Relaxed structures from a DFT study of Ag on W's site in free-standing monolayer 2H-WS2

They can include metastable forms and reference structures, such as a clean host or a free molecule. Learned potentials proposed many of the starting structures, and made any amorphous part.

A slab (AgS72W35, charge -2, net moment 1 μB), relaxed in rev-vdW-DF2:
108
Lattice="19.0394 0 0 -9.5197 16.4886 0 0 0 19" pbc="T T F"
S 7.664 15.413 7.811
S 3.19 1.843 7.932
S 6.363 1.84 7.919
S 9.529 1.835 7.921
S 12.705 1.832 7.921
S 0.035 1.997 7.886
S -1.587 4.627 7.92
S 1.609 4.636 7.914
S 4.775 4.592 7.919
S 7.944 4.587 7.921
S 11.116 4.582 7.923
S 14.291 4.57 7.923
S -3.172 7.34 7.918
S 0.001 7.349 7.915
S 3.175 7.343 7.915
S 6.354 7.335 7.921
S 9.526 7.335 7.923
S 12.697 7.33 7.922
S -4.751 10.073 7.918
S -1.588 10.078 7.915
S 1.573 10.074 7.915
S 4.738 10.06 7.916
S 7.938 10.085 7.921
S 11.103 10.089 7.922
S -6.31 12.803 7.92
S -3.158 12.817 7.915
S -0.01 12.816 7.915
S 3.132 12.801 7.911
S 6.274 12.764 7.918
S -7.787 15.523 7.889
S 4.674 15.541 7.92
S -4.707 15.567 7.916
S -1.576 15.568 7.915
S 1.561 15.562 7.916
S 15.914 1.799 7.954
S 9.513 12.877 7.953
W 3.246 0 9.495
W 6.378 -0.001 9.495
W 11.117 2.748 9.496
W 14.3 2.736 9.497
W -1.527 2.806 9.497
W 1.626 2.821 9.495
W 4.78 2.76 9.495
W 7.946 2.754 9.495
W -3.175 5.518 9.496
W 0.009 5.535 9.496
W 3.188 5.528 9.495
W 6.358 5.505 9.495
W 9.53 5.501 9.496
W 12.704 5.495 9.496
W -4.755 8.248 9.496
W 4.756 8.244 9.495
W -1.585 8.255 9.496
W 1.585 8.254 9.495
W 7.938 8.253 9.496
W 11.111 8.253 9.496
W -6.33 10.981 9.496
W -3.165 10.99 9.496
W -0.008 10.99 9.496
W 3.151 10.98 9.496
W 6.316 10.957 9.496
W 9.519 11.013 9.497
W -4.726 13.73 9.496
W -1.581 13.736 9.495
W 1.564 13.729 9.496
W 4.696 13.703 9.497
W 7.824 13.707 9.498
W -7.86 13.761 9.497
W 6.272 16.406 9.498
Ag 9.302 16.389 9.508
W -0.004 16.486 9.496
W 3.129 16.48 9.496
S 15.913 1.8 11.041
S 9.514 12.876 11.041
S 3.191 1.843 11.058
S 6.363 1.84 11.072
S 9.529 1.835 11.07
S 12.704 1.832 11.071
S 0.036 2 11.109
S -1.587 4.628 11.072
S 1.61 4.636 11.077
S 4.775 4.592 11.072
S 7.944 4.587 11.07
S 11.116 4.582 11.069
S 14.291 4.571 11.07
S -3.172 7.34 11.074
S 0.001 7.349 11.077
S 3.175 7.343 11.076
S 6.353 7.335 11.07
S 9.526 7.335 11.069
S 12.697 7.33 11.069
S -4.75 10.073 11.074
S -1.587 10.078 11.076
S 1.573 10.074 11.076
S 4.737 10.06 11.076
S 7.937 10.084 11.071
S 11.104 10.089 11.07
S -6.309 12.802 11.072
S -3.157 12.817 11.076
S -0.011 12.816 11.076
S 3.131 12.801 11.081
S 6.273 12.763 11.076
S -7.784 15.523 11.105
S 4.672 15.54 11.074
S -4.707 15.567 11.075
S -1.576 15.568 11.076
S 1.561 15.562 11.076
S 7.659 15.41 11.189
